Relaxed surfaces of SiW (P4/nmm)

Miller indices refer to the conventional cell with roughly a = 3.2 Å, c = 5.5 Å. A slab's termination, or an adsorbate's site, needn't be the most stable one. Unless it was free, the lattice is the bulk crystal's, which may come from another functional.

A (001) slab (6 Si and 6 W atoms), relaxed in r2SCAN:
12
Lattice="3.1681 0 0 0 3.1681 0 0 0 30.0771" pbc="T T F"
Si 2.376 2.376 7.495
W 0.792 0.792 8.608
W 2.376 2.376 10.281
Si 0.792 0.792 11.56
Si 2.376 2.376 12.956
W 0.792 0.792 14.195
W 2.376 2.376 15.882
Si 0.792 0.792 17.121
Si 2.376 2.376 18.517
W 0.792 0.792 19.796
W 2.376 2.376 21.469
Si 0.792 0.792 22.582

A (110) slab (14 Si and 14 W atoms), relaxed in r2SCAN:
28
Lattice="4.4804 0 0 0 5.5761 0 0 0 28.1812" pbc="T T F"
Si 0 0.746 7.265
Si 2.24 4.83 7.265
W 2.24 2.045 7.476
W 0 3.531 7.476
Si 2.24 0.658 9.582
W 0 1.957 9.629
W 2.24 3.619 9.629
Si 0 4.919 9.582
W 2.24 1.944 11.839
W 0 3.632 11.839
Si 0 0.691 11.865
Si 2.24 4.885 11.865
Si 2.24 0.7 14.091
W 0 1.949 14.091
W 2.24 3.627 14.091
Si 0 4.877 14.091
Si 0 0.691 16.316
W 2.24 1.944 16.342
W 0 3.632 16.342
Si 2.24 4.885 16.316
Si 2.24 0.658 18.599
W 0 1.957 18.552
W 2.24 3.619 18.552
Si 0 4.919 18.599
W 2.24 2.045 20.705
W 0 3.531 20.705
Si 0 0.746 20.916
Si 2.24 4.83 20.916

A (101) slab (12 Si and 12 W atoms), relaxed in r2SCAN:
24
Lattice="3.1681 0 0 0 6.4133 0 0 0 30.5775" pbc="T T F"
Si 2.376 3.117 7.501
W 0.792 1.187 8.199
W 2.376 5.466 8.682
Si 0.792 3.569 9.401
Si 2.376 1.547 10.123
W 0.792 6.019 10.86
W 2.376 3.804 11.45
Si 0.792 1.919 12.186
Si 2.376 6.347 12.876
W 0.792 4.475 13.643
W 2.376 2.233 14.181
Si 0.792 0.364 14.937
Si 2.376 4.791 15.64
W 0.792 2.922 16.396
W 2.376 0.68 16.935
Si 0.792 5.221 17.701
Si 2.376 3.236 18.392
W 0.792 1.35 19.127
W 2.376 5.549 19.717
Si 0.792 3.607 20.454
Si 2.376 1.586 21.177
W 0.792 6.102 21.895
W 2.376 3.967 22.378
Si 0.792 2.037 23.077

A (103) slab (14 Si and 14 W atoms), relaxed in r2SCAN:
28
Lattice="3.1681 0 0 0 11.0194 0 0 0 25.5637" pbc="T T F"
Si 0.792 10.908 7.509
W 2.376 1.783 7.74
W 0.792 3.812 8.401
Si 2.376 5.819 8.658
Si 0.792 8.003 8.944
W 2.376 9.992 9.252
W 0.792 1.169 9.899
Si 2.376 3.172 10.253
Si 0.792 5.228 10.593
W 2.376 7.23 10.8
W 0.792 9.452 11.45
Si 2.376 0.422 11.787
Si 0.792 2.484 12.228
W 2.376 4.483 12.504
W 0.792 6.714 13.06
Si 2.376 8.714 13.336
Si 0.792 10.775 13.776
W 2.376 1.746 14.114
W 0.792 3.967 14.764
Si 2.376 5.97 14.97
Si 0.792 8.026 15.311
W 2.376 10.029 15.664
W 0.792 1.205 16.312
Si 2.376 3.195 16.619
Si 0.792 5.379 16.906
W 2.376 7.386 17.163
W 0.792 9.414 17.824
Si 2.376 0.289 18.055
